Relaxed crystal structures

CsSbTe2 (R-3m), relaxed in r2SCAN+rVV10:
{"group": "R-3m", "cell": {"a": 4.485, "c": 26.756}, "sites": [["Cs", "3a", 0, 0, 0], ["Sb", "3b", 0, 0, 0.5], ["Te", "6c", 0, 0, 0.2302]]}

Ga3SbTe3 (R3m), relaxed in r2SCAN+rVV10:
{"group": "R3m", "cell": {"a": 8.435, "c": 10.253}, "sites": [["Ga", "9b", 0.1586, 0.8414, 0.3333], ["Sb", "3a", 0, 0, 0.2137], ["Te", "9b", 0.8435, 0.1565, 0.9258]]}

OsSbTe (Pbca), relaxed in r2SCAN+rVV10:
{"group": "Pbca", "cell": {"a": 6.588, "b": 6.603, "c": 12.16}, "sites": [["Os", "8c", -0.0037, 0.1122, 0.3848], ["Te", "8c", 0.1226, -0.0076, 0.1803], ["Sb", "8c", 0.8481, 0.2612, 0.0697]]}

OsSbTe (P21), relaxed in r2SCAN+rVV10:
{"group": "P2_1", "cell": {"a": 6.638, "b": 6.55, "c": 6.735, "beta": 113.97}, "sites": [["Os", "2a", 0.2721, 0, 0.0446], ["Os", "2a", 0.724, 0.0019, 0.4577], ["Sb", "2a", 0.35, 0.3543, 0.9238], ["Te", "2a", 0.6554, 0.6348, 0.5699], ["Te", "2a", 0.1477, 0.6286, 0.1291], ["Sb", "2a", 0.8563, 0.3607, 0.3669]]}
